Relaxed structures: amorphous Zr50Hf30La20 oxynitride with 15% N

A learned potential made each cell by melting and quenching, and DFT then relaxed it at 0 K.

A cell of the glass, with its volume free (Hf11La8N10O55Zr18), relaxed in r2SCAN+rVV10:
102
Lattice="11.1301 0 0 0 11.1301 0 0 0 11.1301" pbc="T T T"
O 5.083 8.234 0.126
O 2.502 9.661 0.169
O 1.797 3.91 0.345
O 3.959 5.352 0.396
O 9.925 10.879 0.45
O 3.907 2.092 0.539
N 6.158 3.491 0.54
N 9.481 4.069 0.826
O 11 8.645 0.812
Hf 5.864 1.386 0.894
O 8.396 6.937 1.018
O 7.885 1.608 1.078
Zr 0.871 10.508 1.055
Zr 1.984 2.133 1.381
La 6.015 5.986 1.405
Hf 9.068 8.949 1.371
O 0.317 5.782 1.518
O 2.596 7.328 1.516
Zr 2.593 5.264 1.913
O 2.66 0.312 2.115
La 4.13 9.409 2.15
Hf 9.412 5.538 2.204
Hf 9.329 1.007 2.312
O 0.247 1.161 2.326
O 5.66 0.14 2.376
Hf 0.77 7.63 2.369
O 2.052 3.525 2.919
O 5.863 7.906 2.95
N 8.873 10.254 2.939
O 7.565 5.054 2.969
O 1.161 9.484 3.021
O 4.282 5.23 3.059
O 9.911 7.641 3.093
O 1.467 6.43 3.838
N 8.758 1.908 4.1
O 9.903 4.901 4.144
La 1.983 0.184 4.402
O 5.94 2.806 4.378
Zr 7.768 3.713 4.47
Zr 9.745 9.22 4.598
O 4.221 10.458 4.583
La 6.268 0.377 4.677
Zr 4.38 4.114 4.795
Zr 5.927 7.443 4.833
La 0.887 3.945 4.976
O 3.046 2.38 5.1
O 8.152 7.652 5.328
O 4.012 7.785 5.342
O 10.87 10.884 5.283
O 5.891 5.501 5.362
Zr 1.948 7.395 5.629
O 2.816 5.27 5.659
Zr 9.569 6.155 5.828
O 8.44 10.272 5.829
Hf 9.337 1.051 5.917
N 10.872 8.161 6.134
O 6.123 9.056 6.131
N 2.153 9.492 6.072
O 8.267 4.593 6.206
O 10.641 2.499 6.327
O 7.539 1.674 6.638
O 0.272 5.68 6.58
Hf 4.156 9.625 6.58
O 4.494 3.794 6.884
N 4.858 0.504 7.149
Zr 3.392 1.979 7.088
Hf 7.959 8.699 7.233
O 1.678 3.406 7.331
Zr 0.549 9.995 7.276
O 2.381 7.034 7.569
N 1.792 0.651 7.716
Zr 2.818 5.028 7.742
La 6.5 5.151 7.807
O 9.069 6.685 7.758
O 10.166 0.411 7.968
Zr 0.296 2.115 8.144
Zr 6.506 1.248 8.278
Zr 0.128 7.059 8.284
O 7.295 10.398 8.405
N 6.794 7.678 8.628
O 9.543 9 8.59
O 4.222 9.264 8.685
O 1.043 8.8 8.858
O 4.367 5.409 9.023
O 3.466 2.575 9.091
O 6.183 3.132 9.057
O 1.424 5.626 9.31
O 10.506 3.294 9.481
O 8.18 1.477 9.629
Zr 9.014 10.715 9.707
La 3.16 0.21 9.755
Hf 6.047 9.235 9.801
Zr 8.418 7.131 9.913
O 7.645 5.25 9.984
O 10.355 6.508 10.05
La 3.049 7.532 10.114
O 5.606 0.238 10.342
Hf 4.528 3.731 10.376
Hf 7.996 3.289 10.735
Zr 0.033 4.693 10.748
N 7.922 9.186 10.796
O 1.242 0.999 10.912

A cell of the glass, with its volume free (Hf11La7N9O55Zr18), relaxed in r2SCAN+rVV10:
100
Lattice="10.9684 0 0 0 10.9684 0 0 0 10.9684" pbc="T T T"
Zr 2.754 5.572 0.03
O 5.865 1.869 0.085
N 4.138 10.228 0.328
Zr 10.693 7.622 0.391
O 10.195 10.121 0.435
O 8.318 1.052 0.492
O 8.648 8.089 0.482
Zr 7.699 6.137 0.687
Zr 10.439 1.488 0.796
O 3.554 7.4 0.773
Hf 7.457 2.88 1.142
Hf 2.555 9.255 1.345
Hf 8.307 9.986 1.341
O 9.767 5.966 1.392
O 3.674 2.178 1.506
O 6.312 7.523 1.645
Zr 5.026 0.632 1.731
O 1.768 5.33 1.897
O 0.672 2.621 1.954
O 7.06 4.73 2.02
O 0.893 8.224 2.058
O 1.603 10.849 2.183
O 9.195 3.136 2.303
Zr 10.929 4.594 2.355
O 9.66 0.501 2.62
O 6.622 10.252 2.571
O 6.36 2.068 2.669
O 9.328 8.868 2.816
O 3.749 8.717 3.079
Zr 0.066 10.034 3.203
Zr 5.83 8.108 3.491
N 4.244 0.496 3.62
La 2.354 2.155 3.572
La 5.458 4.193 3.571
La 2.377 6.693 3.815
O 10.874 6.172 3.955
Zr 9.776 2.16 4.055
O 4.867 6.515 4.141
O 0.271 3.707 4.236
O 3.209 4.329 4.203
O 7.489 7.428 4.502
Zr 9.524 7.629 4.538
Zr 6.144 0.701 4.586
O 0.361 0.87 4.578
O 1.516 9.302 4.594
O 7.974 1.635 4.685
Hf 3.485 9.878 4.777
O 5.571 9.617 5.155
O 6.794 4.566 5.382
N 10.013 9.456 5.513
N 5.355 2.257 5.708
O 9.347 3.363 5.796
Hf 10.71 4.957 5.914
O 2.713 0.372 6
O 3.484 8.27 6.147
O 1.578 5.92 6.22
N 9.354 6.424 6.219
Hf 0.744 10.608 6.213
Zr 7.321 6.291 6.357
Zr 7.471 2.852 6.462
La 3.665 4.86 6.474
O 7.165 0.537 6.722
Hf 8.394 9.953 6.778
O 2.508 2.93 6.925
Zr 4.039 1.628 7.191
O 5.377 6.383 7.299
Zr 5.087 8.557 7.328
N 7.27 8.333 7.366
O 10.843 0.696 7.623
O 10.647 4.498 7.935
O 7.386 4.831 7.885
O 4.737 10.7 7.91
O 1.513 9.723 7.999
La 1.64 7.304 8.242
O 8.209 2.492 8.338
O 4.994 3.162 8.503
La 0.941 2.66 8.713
N 8.844 10.155 8.702
O 3.37 5.682 8.898
Zr 5.625 5.223 9.139
N 4.119 8.428 9.099
O 3.14 1.338 9.183
Hf 8.989 4.284 9.159
La 6.984 0.712 9.259
Zr 8.216 8.159 9.33
O 10.429 8.229 9.342
Hf 10.843 10.265 9.327
Hf 3.185 10.219 9.397
O 9.014 6.195 9.854
N 6.48 6.884 9.999
O 0.643 0.94 10.245
O 1.054 6.443 10.369
Zr 3.969 2.716 10.522
O 9.974 3.131 10.524
O 2.195 3.659 10.477
O 7.35 4.25 10.528
O 1.63 9.28 10.497
O 6.906 9.622 10.628
Hf 5.246 8.306 10.885
O 4.655 4.627 10.955

A cell of the glass, with its volume free (Hf10La7N9O53Zr18), relaxed in r2SCAN+rVV10:
97
Lattice="11.0975 0 0 0 11.0975 0 0 0 11.0975" pbc="T T T"
O 3.174 1.348 0.068
O 9.875 2.853 0.096
O 0.506 7.678 0.294
Zr 11.045 9.616 0.444
O 4.157 4.612 0.531
O 6.61 6.924 0.526
La 6.771 9.367 0.519
La 1.95 5.822 0.551
La 0.892 1.828 1.123
O 9.121 8.511 1.063
O 2.029 9.652 1.061
Zr 3.669 10.805 1.062
O 8.852 5.642 1.202
O 7.717 3.002 1.413
O 4.937 2.524 1.829
O 7.953 10.957 1.926
Zr 9.484 3.899 2.144
Zr 6.67 1.441 2.222
O 0.488 4.184 2.226
O 5.347 10.795 2.2
N 10.822 10.299 2.438
Zr 7.418 6.53 2.508
O 10.053 2.002 2.714
Hf 4.419 4.344 2.686
N 6.83 8.551 2.737
O 2.417 0.612 2.754
N 2.842 5.749 2.948
Hf 8.856 9.329 2.921
Zr 1.605 9.79 3.143
O 5.926 5.447 3.222
O 3.571 8.85 3.194
O 8.617 4.83 3.696
O 9.029 7.4 3.68
O 6.779 2.15 4.045
Zr 1.624 4.399 4.017
Hf 5.35 9.535 3.965
N 3.356 3.234 4.075
Zr 10.518 0.841 4.207
O 1.272 8.24 4.38
Zr 3.083 7.262 4.547
O 9.239 10.349 4.592
O 4.347 0.028 4.824
Zr 2.887 1.35 4.819
O 0.724 2.439 4.843
O 1.17 10.878 4.963
Hf 9.343 6.129 5.22
O 4.969 7.818 5.227
O 0.018 5.004 5.27
O 6.771 9.664 5.464
N 9.284 1.673 5.719
O 2.546 5.488 5.653
Hf 7.451 2.769 5.77
O 10.585 7.447 6.228
Zr 8.308 10.81 6.301
Zr 10.617 3.151 6.395
O 8.833 4.311 6.351
Zr 0.874 9.304 6.437
O 2.466 7.897 6.539
N 7.948 6.904 6.59
O 2.779 2.148 6.699
O 6.884 1.169 6.838
O 6.258 4.037 6.824
Hf 6.247 8.187 6.838
La 3.983 4.099 7.138
Zr 1.2 6.218 7.16
N 10.14 10.164 7.201
O 0.21 4.546 7.798
O 1.96 10.284 7.812
Zr 9.429 8.145 7.94
O 4.94 9.266 7.904
O 7.615 9.446 7.87
Zr 7.639 5.342 7.986
O 10.928 1.964 8.182
O 0.579 7.851 8.33
O 2.714 5.751 8.398
O 5.83 6.447 8.487
La 5.837 0.189 8.672
La 2.147 1.264 8.814
O 4.403 2.236 8.918
La 3.053 8.381 8.915
Hf 10.058 0.103 9.02
O 8.74 3.763 8.963
N 8.748 6.64 9.187
O 8.269 0.89 9.429
Hf 10.827 3.715 9.578
O 9.731 9.301 9.819
O 6.261 4.055 10.126
O 1.507 3.196 10.322
Hf 5.382 5.979 10.448
N 0.379 0.251 10.471
Zr 7.922 2.667 10.454
O 11.002 5.377 10.584
O 4.637 10.029 10.581
O 3.788 7.081 10.709
Hf 4.696 2.744 10.864
Zr 9.706 6.881 10.933
O 6.224 1.391 10.952

A cell of the glass, with its volume free (Hf11La6N10O52Zr18), relaxed in r2SCAN+rVV10:
97
Lattice="10.9915 0 0 0 10.9915 0 0 0 10.9915" pbc="T T T"
O 3.927 9.707 0.004
O 5.51 1.845 0.336
La 3.323 0.987 0.363
Hf 8.711 2.024 0.443
O 1.486 2.55 0.63
Zr 2.281 4.463 0.602
O 6.646 8.235 0.798
N 9.135 6.201 1
O 9.485 8.908 0.97
O 7.472 0.397 1.134
O 10.06 0.563 1.156
O 6.568 5.389 1.217
N 9.827 3.55 1.26
O 4.092 3.93 1.353
O 4.102 7.231 1.362
O 1.166 8.006 1.624
O 7.324 3.036 1.737
O 1.698 0.125 2.16
Zr 10.335 7.449 2.19
Hf 6.073 1.645 2.448
Zr 8.388 4.69 2.41
Zr 5.876 6.947 2.361
O 4.469 0.505 2.483
N 1.827 5.149 2.533
Zr 8.872 10.524 2.465
La 0.364 2.128 2.632
Hf 2.669 7.308 2.825
Hf 3.65 4.22 3.409
O 9.513 8.818 3.468
Zr 2.905 0.044 3.643
O 7.262 0.594 3.629
O 9.962 5.939 3.594
O 2.71 2.272 3.664
O 6.358 8.497 3.666
O 3.426 9.05 3.671
O 9.828 0.758 3.808
O 5.48 3.25 3.833
O 7.134 5.816 3.773
N 4.333 6.238 3.872
O 8.338 3.468 4.308
Hf 0.691 5.316 4.59
O 1.728 7.044 4.648
O 0.237 3.256 4.93
La 8.158 7.736 5.016
Hf 8.431 1.41 5.106
Zr 4.984 8.976 5.148
Hf 6.688 4.339 5.215
N 2.601 4.478 5.223
O 2.026 0.393 5.504
Zr 2.233 2.462 5.732
O 4.869 10.869 5.666
Hf 3.395 6.276 5.823
O 8.189 10.549 5.887
O 6.915 2.556 6.3
O 6.174 7.941 6.422
O 3.481 8.279 6.385
O 7.697 5.658 6.546
O 5.136 5.188 6.581
N 10.974 5.648 6.599
O 3.973 2.417 6.774
Hf 10.573 3.558 6.849
O 9.363 1.91 6.879
O 9.009 8.228 7.109
Zr 5.495 1.055 7.27
N 1.253 2.783 7.587
La 2.351 10.178 7.594
Hf 9.376 6.364 7.727
Zr 8.918 10.214 7.744
O 2.867 5.706 7.774
Zr 6.103 6.545 7.962
Zr 3.988 3.95 8.193
O 10.866 10.213 8.168
O 9.325 4.284 8.294
N 7.297 0.623 8.431
Hf 7.879 2.595 8.354
O 4.385 0.122 8.591
O 5.79 2.907 8.612
Zr 1.278 6.34 8.964
O 5.35 8.054 9.149
O 7.719 6.406 9.166
O 2.033 8.309 9.222
O 5.142 5.255 9.428
N 10.346 6.851 9.495
Zr 0.896 2.313 9.564
O 8.42 9.383 9.603
O 1.644 0.453 9.733
O 9.881 1.965 9.678
O 3.106 3.191 9.8
O 0.662 4.48 10.001
N 7.836 3.535 10.23
La 6.203 10.371 10.256
Zr 3.8 7.878 10.392
Zr 9.634 4.787 10.467
La 0.159 9.694 10.454
O 2.526 6.175 10.552
Zr 8.217 7.671 10.734
Zr 5.912 3.859 10.878

A cell of the glass, with its volume free (Hf11La8N10O55Zr18), relaxed in r2SCAN+rVV10:
102
Lattice="11.1455 0 0 0 11.1455 0 0 0 11.1455" pbc="T T T"
O 6.071 0.905 0.051
O 8.698 5.397 0.05
Hf 0.63 2.106 0.159
O 10.698 8.52 0.215
O 0.838 4.172 0.263
O 4.974 5.185 0.54
Hf 7.99 1.452 0.609
Zr 9.006 7.347 0.633
Zr 5.286 10.211 0.635
O 2.612 6.135 0.911
O 9.824 2.477 0.991
O 8.934 10.764 0.959
O 6.987 3.402 1.196
O 6.932 6.897 1.26
La 1.736 10.366 1.312
N 4.579 8.319 1.581
O 10.622 6.256 1.754
O 1.482 8.098 1.758
O 2.985 3.888 1.954
O 3.897 11.048 2.083
O 0.929 1.39 2.186
Zr 1.081 4.96 2.154
O 6.729 10.02 2.211
Zr 5.135 4.141 2.373
O 8.148 1.187 2.637
N 8.949 8.127 2.6
Zr 3.176 7.386 2.815
Zr 6.618 8.126 2.872
O 10.988 9.856 2.893
La 8.573 5.139 2.961
Hf 8.908 10.3 3.007
Zr 10.232 2.057 3.063
Hf 11.02 7.885 3.142
O 4.84 2.37 3.156
O 4.305 5.801 3.42
N 0.364 3.712 3.549
O 1.381 6.366 3.699
La 2.578 2.406 3.802
O 6.506 4.346 3.812
O 2.492 9.071 3.851
Zr 4.064 10.332 3.926
O 9.983 0.48 4.279
O 8.927 3.177 4.262
O 7.319 6.77 4.277
O 5.17 8.562 4.447
La 6.779 2.031 4.465
O 7.858 9.441 4.689
O 5.583 0.085 5.132
N 2.884 0.426 5.104
N 9.746 5.723 5.063
O 10.639 8.381 5.212
Zr 0.7 5.06 5.504
La 5.508 5.878 5.486
La 0.788 10.493 5.468
Zr 8.787 7.478 5.597
O 1.951 3.418 5.947
O 5.104 2.633 6.114
Hf 6.308 9.594 6.096
Zr 9 3.933 6.173
Hf 4.222 0.891 6.697
O 7.231 4.691 6.682
N 1.744 6.381 6.656
O 8.074 2.078 6.768
O 6.476 7.729 6.828
O 10.966 1.08 6.927
N 10.76 4.086 7.179
O 4.67 10.078 7.331
O 4.706 4.962 7.434
O 1.997 9.46 7.447
O 7.618 10.183 7.51
Zr 1.064 2.516 7.627
O 8.979 7.425 7.59
Zr 9.005 0.553 7.842
La 0.208 7.992 7.791
Hf 6.048 3.382 7.873
Zr 2.958 5.672 8.055
O 2.92 1.448 8.152
O 5.621 1.376 8.27
O 10.198 10.094 8.42
Zr 7.146 8.13 8.795
Zr 3.383 9.301 8.93
O 2.111 4.185 9.047
O 7.687 3.64 9.232
O 0.022 2.41 9.416
La 10.192 4.515 9.562
O 0.206 6.51 9.608
N 3.296 7.116 9.589
O 6.478 6.415 9.683
O 8.729 0.773 9.821
N 4.935 3.539 9.793
Zr 4.397 1.534 9.86
N 5.572 8.928 10.04
O 1.712 9.146 10.145
O 8.441 8.612 10.252
Hf 9.93 10.168 10.419
O 3.707 10.761 10.461
Hf 6.795 4.62 10.702
O 0.331 0.177 10.921
Zr 3.119 4.225 10.919
Hf 1.378 7.39 10.931
O 2.691 2.211 10.99
Hf 4.948 7.187 10.972

A cell of the glass, with its volume free (Hf11La7N9O55Zr18), relaxed in r2SCAN+rVV10:
100
Lattice="10.9141 0 0 0 10.9141 0 0 0 10.9141" pbc="T T T"
Zr 8.727 6.086 0.088
Hf 7.397 0.768 0.159
O 6.895 5.218 0.335
Zr 2.966 5.631 0.298
Zr 10.875 0.44 0.597
O 8.656 10.075 0.56
O 4.412 4.156 0.756
Hf 1.282 8.479 0.794
O 7.551 7.724 0.897
Hf 3.594 0.071 1.037
O 9.262 1.907 0.981
O 1.737 4.147 1.056
O 4.516 6.847 1.063
Hf 10.543 3.581 1.583
O 10.492 7.852 1.745
Zr 5.711 3.033 1.837
N 1.606 10.311 1.802
O 9.467 5.404 2.014
Hf 6.224 6.44 2.028
O 1.953 6.886 1.984
O 6.952 1.29 2.176
O 0.805 1.927 2.195
Zr 8.823 8.87 2.248
N 4.069 1.78 2.254
O 4.49 9.757 2.343
O 10.025 10.782 2.519
Zr 2.524 3.164 2.695
N 6.34 4.645 3.066
Hf 8.702 1.306 3.336
O 0.752 4.463 3.315
Zr 0.181 6.448 3.339
O 7.889 7.09 3.349
N 9.329 3.179 3.397
Zr 0.818 0.358 3.636
O 7.793 9.891 3.616
O 5.328 7.18 3.651
La 3.293 8.158 3.711
Hf 8.339 4.872 3.751
La 5.612 0.123 3.986
O 3.612 4.208 4.022
O 10.013 8.372 4.269
O 1.991 1.937 4.622
O 1.377 7.149 4.745
O 10.138 0.877 4.895
O 7.382 1.534 4.923
O 9.788 5.701 4.919
O 1.612 9.865 4.85
Zr 5.522 5.772 5.113
Zr 8.06 8.31 5.148
O 4.183 9.761 5.368
O 4.818 1.814 5.556
O 7.345 4.561 5.598
La 10.744 3.512 5.749
Hf 3.323 3.196 5.767
O 6.802 9.752 5.903
N 4.095 6.986 5.995
Zr 0.439 8.456 6.009
N 6.853 7.035 6.261
Zr 2.803 0.024 6.382
Zr 6.501 2.788 6.44
O 4.845 4.33 6.564
O 2.059 4.512 6.611
La 8.516 0.347 6.735
O 9.4 8.791 6.789
O 8.684 2.624 6.876
Zr 5.259 8.669 6.901
O 2.812 1.816 7.342
O 1.207 9.991 7.325
Hf 7.974 5.66 7.392
Zr 3.242 6.025 7.527
N 1.317 7.287 7.629
O 9.908 5.177 7.73
O 6.368 1.349 7.818
O 0.345 2.601 7.907
N 3.852 10.23 7.958
O 6.978 4.143 8.273
O 3.944 7.831 8.443
O 6.582 9.029 8.514
Zr 2.248 8.954 8.822
Zr 4.722 0.906 8.992
Hf 0.402 5.992 8.964
Zr 1.969 2.615 9.128
La 9.333 2.833 9.146
O 4.264 2.941 9.123
O 7.844 6.611 9.124
La 8.831 8.973 9.237
O 8.593 0.579 9.311
O 1.909 4.694 9.383
O 4.318 5.676 9.45
Hf 5.623 4.228 9.816
O 10.141 7.22 10.026
O 2.889 1.016 10.177
O 1.831 7.116 10.222
O 0.387 9.714 10.244
La 5.319 8.415 10.336
O 0.436 2.08 10.45
O 10.063 4.58 10.596
N 5.517 10.907 10.706
O 6.602 2.642 10.815
O 3.091 9.218 10.758
